Relaxed structures from a DFT study of interstitial H in In2O3 (Ia-3)

They can include metastable forms, forms that only their symmetry keeps from distorting, and reference structures, such as a clean host or a free molecule. Many lattices were held, and may come from another functional. Learned potentials proposed many of the starting structures, and made any amorphous part.

A supercell with the defect (1 H, 32 In and 48 O atoms, charge +1), relaxed in r2SCAN:
81
Lattice="0 10.157 0 0 0 -10.157 -10.157 0 0" pbc="T T T"
In -7.616 7.942 -10.151
In -2.53 2.205 -10.147
In -7.573 3.024 -10.12
In -5.046 10.143 -10.147
O -6.544 1.333 -9.226
O -3.654 3.739 -9.191
O -8.74 6.406 -9.195
O -1.454 8.797 -9.171
O -0.957 1.411 -8.827
O -9.188 3.659 -8.816
O -4.113 6.511 -8.817
O -6.051 8.74 -8.813
O -3.739 0.975 -8.728
O -6.394 4.138 -8.701
O -1.345 6.041 -8.736
O -8.822 9.193 -8.745
In -5.072 2.538 -7.96
In -0.009 7.609 -7.955
In -2.198 0.004 -7.604
In -7.969 5.086 -7.598
In -2.89 5.084 -7.616
In -7.279 10.142 -7.592
In 0 2.533 -7.272
In -5.08 7.618 -7.27
O -8.816 0.963 -6.467
O -1.343 4.107 -6.523
O -6.422 6.046 -6.5
O -3.74 9.192 -6.507
O -6.051 1.423 -6.437
O -4.12 3.657 -6.421
O -9.192 6.504 -6.42
O -0.969 8.734 -6.417
O -1.421 1.345 -6.043
O -8.738 3.73 -6.041
O -3.657 6.42 -6.046
O -6.503 8.812 -6.036
In -5.068 0.002 -5.087
In -0.014 0.001 -5.07
In -7.613 2.197 -5.072
In -2.559 2.889 -5.101
In -5.08 5.08 -5.078
In -0.014 5.088 -5.1
In -7.614 7.256 -5.082
In -2.547 7.966 -5.082
O -3.649 1.344 -4.112
O -6.501 3.729 -4.106
O -1.43 6.427 -4.119
O -8.751 8.79 -4.141
O -0.995 3.672 -3.778
O -6.412 0.96 -3.666
O -3.747 4.112 -3.654
O -6.051 6.503 -3.736
O -4.111 8.736 -3.738
O -9.17 1.405 -3.646
O -8.825 6.026 -3.647
O -1.341 9.194 -3.646
In -5.069 2.536 -2.881
In -0.01 7.603 -2.891
In -7.275 5.07 -2.553
In -2.214 5.098 -2.559
In -7.925 10.066 -2.62
In -2.875 0.006 -2.546
In -0.067 2.585 -2.262
In -5.076 7.618 -2.201
O -1.265 0.988 -1.436
O -8.827 4.013 -1.44
O -3.74 6.057 -1.432
O -9.189 8.73 -1.358
O -6.414 9.186 -1.413
O -4.076 1.424 -1.339
O -6.031 3.668 -1.339
O -0.966 6.494 -1.343
O -1.438 3.745 -0.987
O -6.515 6.405 -0.972
O -3.634 8.821 -0.974
O -8.493 1.166 -0.795
H -7.818 0.779 -0.187
In -5.058 5.096 -0.001
In -0.017 5.073 0
In -2.545 7.26 -0.002
In -0.069 10.081 -0.003

A supercell with the defect (1 H, 32 In and 48 O atoms, charge +1), relaxed in HSE06:
81
Lattice="0 10.157 0 0 0 -10.157 -10.157 0 0" pbc="T T T"
In -0.021 5.073 -10.155
In -7.617 7.939 -10.152
In -2.531 2.208 -10.147
In -7.572 3.027 -10.12
In -5.046 10.142 -10.147
O -6.545 1.331 -9.223
O -3.655 3.741 -9.185
O -8.741 6.405 -9.189
O -1.453 8.8 -9.168
O -0.965 1.409 -8.827
O -9.182 3.662 -8.817
O -4.107 6.511 -8.819
O -6.057 8.741 -8.815
O -3.742 0.981 -8.729
O -6.393 4.132 -8.701
O -1.345 6.049 -8.737
O -8.823 9.185 -8.743
In -5.072 2.538 -7.956
In -0.009 7.608 -7.952
In -2.202 0.003 -7.604
In -7.967 5.087 -7.597
In -2.887 5.083 -7.617
In -7.281 10.141 -7.592
In -10.156 2.532 -7.274
In -5.08 7.617 -7.273
O -8.817 0.968 -6.461
O -1.341 4.101 -6.525
O -6.421 6.051 -6.499
O -3.742 9.186 -6.506
O -6.056 1.421 -6.438
O -4.113 3.657 -6.421
O -9.186 6.502 -6.419
O -0.976 8.733 -6.417
O -3.658 6.419 -6.054
O -1.42 1.342 -6.048
O -8.739 3.73 -6.047
O -6.502 8.812 -6.044
In -5.068 0.001 -5.088
In -7.613 2.198 -5.071
In -2.559 2.885 -5.102
In -5.08 5.08 -5.079
In -0.015 5.088 -5.101
In -7.613 7.258 -5.083
In -2.547 7.963 -5.083
In -0.014 10.155 -5.069
O -3.649 1.343 -4.106
O -6.501 3.729 -4.099
O -1.43 6.426 -4.114
O -8.749 8.791 -4.134
O -1.002 3.677 -3.78
O -6.411 0.965 -3.669
O -3.748 4.107 -3.657
O -6.056 6.501 -3.738
O -4.104 8.737 -3.74
O -9.167 1.402 -3.639
O -8.826 6.031 -3.649
O -1.338 9.188 -3.647
In -5.068 2.536 -2.879
In -0.009 7.602 -2.888
In -7.277 5.071 -2.555
In -2.22 5.101 -2.56
In -7.923 10.066 -2.617
In -2.871 0.005 -2.546
In -0.072 2.591 -2.267
In -5.076 7.618 -2.206
O -1.26 0.994 -1.433
O -8.83 4.011 -1.438
O -3.743 6.066 -1.432
O -9.184 8.731 -1.356
O -6.413 9.178 -1.414
O -4.072 1.422 -1.339
O -6.036 3.673 -1.338
O -0.973 6.492 -1.343
O -1.442 3.747 -0.994
O -6.516 6.405 -0.978
O -3.634 8.824 -0.98
O -8.484 1.162 -0.787
H -7.81 0.784 -0.18
In -5.058 5.098 -0.001
In -2.546 7.265 -0.003
In -0.067 10.081 0.001

A supercell with the defect (1 H, 32 In and 48 O atoms, charge +1), relaxed in PBEsol:
81
Lattice="0 10.157 0 0 0 -10.157 -10.157 0 0" pbc="T T T"
In -7.617 7.941 -10.151
In -2.529 2.204 -10.148
In -7.579 3.031 -10.125
In -5.045 10.139 -10.148
O -6.556 1.322 -9.235
O -3.657 3.738 -9.19
O -8.742 6.405 -9.192
O -1.452 8.8 -9.171
O -0.96 1.409 -8.825
O -9.188 3.663 -8.816
O -4.111 6.509 -8.817
O -6.053 8.741 -8.812
O -3.742 0.979 -8.73
O -6.394 4.133 -8.701
O -1.346 6.045 -8.739
O -8.821 9.186 -8.742
In -5.074 2.537 -7.962
In -0.011 7.609 -7.956
In -2.198 0.004 -7.604
In -7.971 5.087 -7.598
In -2.891 5.083 -7.618
In -7.279 10.138 -7.591
In 0.001 2.532 -7.27
In -5.08 7.617 -7.269
O -8.816 0.965 -6.464
O -1.344 4.104 -6.524
O -6.422 6.047 -6.499
O -3.74 9.19 -6.506
O -6.054 1.421 -6.442
O -4.119 3.659 -6.424
O -9.19 6.503 -6.42
O -0.972 8.736 -6.418
O -1.42 1.345 -6.044
O -8.74 3.729 -6.043
O -3.659 6.42 -6.049
O -6.501 8.811 -6.037
In -5.068 0.002 -5.088
In -0.015 0.002 -5.068
In -7.614 2.195 -5.071
In -2.56 2.889 -5.102
In -5.081 5.08 -5.079
In -0.015 5.089 -5.102
In -7.615 7.256 -5.082
In -2.547 7.967 -5.083
O -3.65 1.344 -4.109
O -6.499 3.727 -4.104
O -1.429 6.428 -4.119
O -8.752 8.792 -4.137
O -1 3.678 -3.78
O -6.413 0.962 -3.669
O -3.748 4.109 -3.657
O -8.825 6.029 -3.652
O -6.053 6.5 -3.737
O -4.108 8.738 -3.737
O -9.169 1.403 -3.644
O -1.34 9.191 -3.647
In -5.07 2.535 -2.882
In -0.009 7.603 -2.892
In -7.275 5.071 -2.556
In -2.216 5.1 -2.561
In -7.927 10.069 -2.61
In -2.874 0.005 -2.545
In -0.07 2.588 -2.264
In -5.076 7.617 -2.203
O -1.264 0.991 -1.433
O -8.832 4.018 -1.442
O -3.741 6.061 -1.431
O -9.187 8.728 -1.356
O -6.412 9.179 -1.411
O -4.076 1.42 -1.34
O -6.034 3.672 -1.341
O -0.97 6.492 -1.346
O -1.441 3.745 -0.991
O -6.514 6.404 -0.975
O -3.633 8.82 -0.977
O -8.48 1.157 -0.784
H -7.775 0.796 -0.155
In -5.059 5.097 -0.002
In -0.02 5.074 -0.001
In -2.544 7.262 -0.002
In -0.06 10.086 -0.001

A supercell with the defect (1 H, 32 In and 48 O atoms, charge +1), relaxed in RPBE:
81
Lattice="0 10.157 0 0 0 -10.157 -10.157 0 0" pbc="T T T"
In -2.527 2.203 -10.146
In -7.576 3.029 -10.122
In -7.616 7.943 -10.15
In -5.044 10.141 -10.145
O -6.557 1.325 -9.23
O -3.645 3.745 -9.194
O -8.731 6.399 -9.197
O -1.466 8.803 -9.171
O -0.951 1.417 -8.834
O -9.192 3.649 -8.822
O -4.115 6.522 -8.822
O -6.05 8.732 -8.816
O -3.744 0.975 -8.717
O -6.387 4.142 -8.69
O -1.339 6.039 -8.728
O -8.829 9.193 -8.734
In -5.074 2.539 -7.963
In -0.01 7.609 -7.957
In -2.195 0.004 -7.603
In -7.973 5.086 -7.598
In -2.892 5.085 -7.617
In -7.279 10.141 -7.592
In -10.155 2.531 -7.271
In -5.081 7.618 -7.267
O -8.823 0.961 -6.476
O -1.339 4.107 -6.536
O -6.416 6.043 -6.509
O -3.746 9.194 -6.517
O -6.051 1.432 -6.433
O -4.125 3.65 -6.418
O -9.194 6.514 -6.416
O -0.967 8.726 -6.411
O -1.431 1.341 -6.04
O -8.729 3.734 -6.039
O -3.648 6.415 -6.044
O -6.511 8.817 -6.031
In -5.067 0.004 -5.088
In -0.018 0.005 -5.065
In -7.614 2.194 -5.07
In -2.562 2.892 -5.103
In -5.081 5.081 -5.077
In -0.016 5.088 -5.103
In -7.614 7.253 -5.082
In -2.547 7.969 -5.082
O -3.638 1.339 -4.113
O -6.51 3.733 -4.107
O -1.439 6.421 -4.124
O -8.745 8.794 -4.147
O -0.994 3.663 -3.787
O -6.405 0.959 -3.656
O -9.168 1.41 -3.65
O -6.049 6.512 -3.74
O -4.113 8.729 -3.742
O -3.752 4.114 -3.646
O -8.832 6.022 -3.641
O -1.335 9.194 -3.634
In -5.069 2.534 -2.882
In -0.009 7.601 -2.895
In -7.274 5.07 -2.554
In -2.212 5.098 -2.561
In -7.926 10.064 -2.617
In -2.876 0.006 -2.544
In -0.066 2.584 -2.261
In -5.075 7.619 -2.199
O -8.832 4.02 -1.45
O -1.26 0.984 -1.446
O -3.745 6.056 -1.442
O -9.188 8.718 -1.354
O -6.406 9.186 -1.419
O -4.081 1.431 -1.332
O -6.026 3.66 -1.335
O -0.963 6.502 -1.34
O -1.448 3.749 -0.987
O -6.525 6.399 -0.971
O -3.622 8.826 -0.972
O -8.484 1.162 -0.794
H -7.798 0.787 -0.175
In -5.058 5.097 -0.002
In -0.016 5.072 -0.002
In -2.543 7.257 -0.003
In -0.067 10.08 -0.006
